Relaxed crystal structures

KPt2Po3 (R-3m), relaxed in r2SCAN+rVV10:
{"group": "R-3m", "cell": {"a": 8.194, "c": 19.192}, "sites": [["K", "6c", 0, 0, 0.217], ["Pt", "3a", 0, 0, 0], ["Pt", "9e", 0.5, 0, 0], ["Po", "18h", 0.162, 0.838, 0.5951]]}

KMg3Pt2 (P6/mmm), relaxed in r2SCAN+rVV10:
{"group": "P6/mmm", "cell": {"a": 6.733, "c": 3.514}, "sites": [["K", "1a", 0, 0, 0], ["Pt", "2c", "1/3", "2/3", 0], ["Mg", "3g", 0.5, 0, 0.5]]}

Mg3Pt2 (P6/mmm), relaxed in r2SCAN+rVV10:
{"group": "P6/mmm", "cell": {"a": 7.407, "c": 2.962}, "sites": [["Pt", "2c", "1/3", "2/3", 0], ["Mg", "3g", 0.5, 0, 0.5]]}

LiMg3Pt2 (Pn-3m), relaxed in r2SCAN+rVV10:
{"group": "Pn-3m", "origin": 2, "cell": {"a": 6.143}, "sites": [["Li", "2a", 0.25, 0.25, 0.25], ["Pt", "4b", 0, 0, 0], ["Mg", "6d", 0.25, 0.75, 0.75]]}

Mg2Pt (Fm-3m), relaxed in r2SCAN+rVV10:
{"group": "Fm-3m", "cell": {"a": 6.208}, "sites": [["Pt", "4a", 0, 0, 0], ["Mg", "8c", 0.25, 0.25, 0.25]]}

Pt2Ga3Al (Pn-3m), relaxed in r2SCAN+rVV10:
{"group": "Pn-3m", "origin": 2, "cell": {"a": 5.906}, "sites": [["Al", "2a", 0.25, 0.25, 0.25], ["Pt", "4b", 0, 0, 0], ["Ga", "6d", 0.25, 0.75, 0.75]]}

NaLi3Pt2 (P-6m2), relaxed in r2SCAN+rVV10:
{"group": "P-6m2", "cell": {"a": 4.345, "c": 5.372}, "sites": [["Pt", "2g", 0, 0, 0.2541], ["Na", "1c", "1/3", "2/3", 0], ["Li", "1d", "1/3", "2/3", 0.5], ["Li", "1e", "2/3", "1/3", 0], ["Li", "1f", "2/3", "1/3", 0.5]]}

Ca3MgPt2 (P21/m), relaxed in r2SCAN+rVV10:
{"group": "P2_1/m", "cell": {"a": 7.429, "b": 4.335, "c": 8.728, "beta": 89.88}, "sites": [["Ca", "2e", 0.019, 0.25, 0.689], ["Ca", "2e", 0.5353, 0.25, 0.8398], ["Ca", "2e", 0.6524, 0.25, 0.4291], ["Mg", "2e", 0.1386, 0.25, 0.0572], ["Pt", "2e", 0.2573, 0.25, 0.362], ["Pt", "2e", 0.7768, 0.25, 0.1106]]}

Sr3MgPt2 (P21/m), relaxed in r2SCAN+rVV10:
{"group": "P2_1/m", "cell": {"a": 7.86, "b": 4.514, "c": 9.157, "beta": 89.99}, "sites": [["Sr", "2e", 0.0093, 0.25, 0.7006], ["Sr", "2e", 0.5381, 0.25, 0.8423], ["Sr", "2e", 0.6575, 0.25, 0.4268], ["Mg", "2e", 0.1372, 0.25, 0.0528], ["Pt", "2e", 0.265, 0.25, 0.3524], ["Pt", "2e", 0.7907, 0.25, 0.1009]]}

Pt2In3Ga (P42/mcm), relaxed in r2SCAN+rVV10:
{"group": "P4_2/mcm", "cell": {"a": 6.268, "c": 6.261}, "sites": [["Ga", "2b", 0, 0, 0.25], ["In", "2d", 0.5, 0.5, 0.25], ["In", "4e", 0, 0.5, 0.25], ["Pt", "4i", 0.2332, 0.2332, 0]]}

Pt2Al3Si (Pn-3m), relaxed in r2SCAN+rVV10:
{"group": "Pn-3m", "origin": 2, "cell": {"a": 5.836}, "sites": [["Si", "2a", 0.25, 0.25, 0.25], ["Pt", "4b", 0, 0, 0], ["Al", "6d", 0.25, 0.75, 0.75]]}

Pt2GaAl3 (Pn-3m), relaxed in r2SCAN+rVV10:
{"group": "Pn-3m", "origin": 2, "cell": {"a": 5.896}, "sites": [["Ga", "2a", 0.25, 0.25, 0.25], ["Pt", "4b", 0, 0, 0], ["Al", "6d", 0.25, 0.75, 0.75]]}

Pt2ZnAl3 (Pn-3m), relaxed in r2SCAN+rVV10:
{"group": "Pn-3m", "origin": 2, "cell": {"a": 5.887}, "sites": [["Zn", "2a", 0.25, 0.25, 0.25], ["Pt", "4b", 0, 0, 0], ["Al", "6d", 0.25, 0.75, 0.75]]}

Pt2GaAl3 (P-4m2), relaxed in r2SCAN+rVV10:
{"group": "P-4m2", "cell": {"a": 4.165, "c": 5.903}, "sites": [["Ga", "1a", 0, 0, 0], ["Al", "1b", 0.5, 0.5, 0], ["Al", "1c", 0.5, 0.5, 0.5], ["Al", "1d", 0, 0, 0.5], ["Pt", "2g", 0, 0.5, 0.2533]]}

Pt2GaAl3 (Immm), relaxed in r2SCAN+rVV10:
{"group": "Immm", "cell": {"a": 4.134, "b": 4.158, "c": 11.943}, "sites": [["Pt", "4i", 0, 0, 0.3747], ["Ga", "2b", 0, 0.5, 0.5], ["Al", "2d", 0.5, 0, 0.5], ["Al", "4j", 0.5, 0, 0.249]]}

PtGa2 (Cmce), relaxed in r2SCAN+rVV10:
{"group": "Cmce", "cell": {"a": 12.023, "b": 5.772, "c": 5.776}, "sites": [["Pt", "8d", 0.1211, 0, 0], ["Ga", "8e", 0.25, 0.249, 0.25], ["Ga", "8f", 0, 0.1595, 0.3406]]}
